Relaxed surfaces of LiIr3Ge2 (Pnma)

Miller indices refer to the conventional cell with roughly a = 6.2 Å, b = 4.0 Å, c = 14.2 Å. A slab's termination, or an adsorbate's site, needn't be the most stable one. Unless it was free, the lattice is the bulk crystal's, which may come from another functional.

A (001) slab (16 Ge, 24 Ir and 8 Li atoms), relaxed in r2SCAN:
48
Lattice="6.2337 0 0 0 7.8026 0 0 0 27.2429" pbc="T T F"
Li 4.145 4.865 6.536
Ge 0.764 0.973 7.023
Li 4.229 0.977 7.274
Ir 6.142 3.266 7.4
Ir 6.141 6.476 7.397
Ge 1.74 4.878 7.766
Ir 2.29 2.525 8.445
Ir 2.28 7.239 8.451
Ge 4.498 6.631 9.034
Ge 4.508 3.113 9.054
Ir 6.117 0.973 9.357
Ir 0.136 4.865 9.708
Ir 3.555 0.973 10.405
Ir 2.885 4.886 10.395
Ge 1.471 2.71 10.686
Ge 1.472 7.04 10.7
Ir 5.381 2.886 11.332
Ir 5.376 6.846 11.299
Li 1.006 4.884 12.498
Ge 4.497 4.878 12.48
Ir 2.926 2.903 12.57
Ir 2.942 6.848 12.578
Ge 4.625 0.953 12.668
Li 0.999 0.965 12.752
Li 5.164 2.971 14.341
Ir 3.207 1.003 14.603
Ge 1.525 2.935 14.599
Ir 3.195 4.852 14.554
Ge 1.617 6.821 14.629
Li 5.134 6.8 14.655
Ir 0.841 0.941 15.951
Ir 0.833 4.911 15.953
Ge 4.738 1.231 16.434
Ge 4.721 4.641 16.396
Ir 3.159 6.815 16.705
Ir 2.746 2.926 16.794
Ir 5.713 6.832 17.477
Ir 0.139 2.923 17.87
Ge 1.78 0.761 18.154
Ge 1.782 5.086 18.154
Ir 4.039 1.234 18.723
Ir 4.049 4.617 18.694
Ge 4.572 6.826 19.732
Ir 0.15 0.667 19.796
Li 2.108 2.929 19.842
Ir 0.147 5.182 19.789
Ge 5.435 2.925 20.148
Li 2.095 6.823 20.626

A (114) slab (40 Ge, 60 Ir and 20 Li atoms), relaxed in r2SCAN:
120
Lattice="7.3538 0 0 0.9248 19.9087 0 0 0 25.7096" pbc="T T F"
Li 5.22 4.051 5.896
Ge 6.082 0.29 7.149
Ge 0.671 13.212 7.348
Ge 6.105 7.781 7.465
Li 7.568 10.113 7.535
Ir 2.435 14.814 7.511
Ge 1.148 4.991 7.701
Ge 4.796 14.585 7.777
Ir 6.778 17.884 7.835
Ir 5.191 2.358 7.885
Ir 3.908 6.911 7.921
Ir 4.927 9.847 7.941
Ir 5.8 12.37 7.855
Ir 4.135 17.108 7.856
Ir 4.79 19.702 7.927
Ir 3.441 4.318 8.02
Ir 6.071 5.177 8.012
Ge 1.614 16.948 8.205
Li 2.154 19.494 8.192
Ge 2.648 8.963 8.367
Li 3.057 12.269 8.404
Ge 2.791 1.957 8.46
Ir 0.858 7.26 8.497
Ir 7.12 15.192 8.543
Ge 6.834 3.161 9.389
Ir 7.553 12.629 9.754
Ge 5.354 18.052 9.781
Li 5.901 0.666 9.915
Ge 5.875 10.882 9.888
Ge 4.158 5.582 9.999
Li 5.399 8.079 10.05
Ir 4.804 15.614 10.131
Ir 2.081 14.762 10.174
Ir 1.747 4.828 10.252
Ir 3.469 10.248 10.295
Ir 2.853 17.576 10.251
Ir 1.278 1.979 10.428
Ir 3.211 0.178 10.461
Ir 2.78 7.524 10.46
Ir 3.966 2.995 10.554
Ir 4.632 12.948 10.632
Li 7.651 17.092 10.703
Li 0.849 9.783 10.785
Ge 0.366 6.83 10.862
Ge 2.195 12.151 10.943
Ir 6.201 4.874 10.992
Ge 6.806 14.538 10.999
Ge 1.699 19.565 11.077
Ge 3.266 15.892 12.073
Ge 4.612 0.981 12.212
Ir 5.412 10.453 12.211
Ge 2.015 3.377 12.308
Ge 3.728 8.723 12.347
Li 4.831 18.315 12.434
Li 3.329 5.783 12.575
Ir 7 2.567 12.673
Ir 7.461 12.544 12.701
Ir 1.353 8.003 12.788
Ir 2.892 13.581 12.767
Ir 0.842 15.363 12.767
Ir 0.717 5.314 12.922
Ir 2.153 17.862 12.942
Ir 7.456 19.644 12.942
Ir 1.963 0.772 13.009
Ir 2.423 10.749 13.036
Li 6.095 7.533 13.134
Li 5.517 14.91 13.276
Ge 5.695 4.594 13.363
Ge 7.409 9.94 13.401
Ir 4.012 2.864 13.499
Ge 4.812 12.335 13.497
Ge 7.082 17.334 13.636
Ge 1.296 13.661 14.632
Ir 3.223 8.443 14.718
Ge 3.542 18.688 14.711
Ge 7.229 1.165 14.767
Ge 1.704 6.487 14.848
Li 1.22 3.533 14.925
Li 2.697 16.133 15.006
Ir 4.791 0.369 15.078
Ir 6.644 5.792 15.25
Ir 5.458 10.322 15.155
Ir 6.213 13.138 15.248
Ir 0.791 11.338 15.282
Ir 5.954 3.068 15.414
Ir 7.676 8.489 15.458
Ir 7.496 15.649 15.458
Ir 0.913 18.463 15.535
Ir 5.545 17.611 15.579
Li 4.024 5.237 15.66
Ge 5.266 7.735 15.711
Ge 3.549 2.435 15.821
Li 3.523 12.651 15.795
Ge 4.994 15.174 15.928
Ir 1.87 0.688 15.956
Ge 2.59 10.156 16.321
Ir 1.211 6.056 17.213
Ge 6.632 11.359 17.25
Ir 3.229 18.033 17.167
Li 6.366 1.048 17.305
Ge 6.775 4.353 17.342
Li 0.841 13.731 17.518
Ge 1.381 16.278 17.505
Ir 3.353 8.14 17.697
Ir 5.983 8.999 17.69
Ir 4.496 3.47 17.768
Ir 5.516 6.406 17.788
Ir 4.232 10.958 17.825
Ir 5.558 13.523 17.782
Ir 3.624 0.946 17.854
Ir 3.57 15.342 17.874
Ir 6.213 16.117 17.854
Ge 5.552 18.64 17.933
Ge 0.921 8.325 18.008
Li 1.855 3.203 18.174
Ge 3.319 5.536 18.244
Ir 7.913 18.411 18.198
Ge 1.398 0.104 18.361
Ge 3.342 13.026 18.56
Li 4.203 9.265 19.814
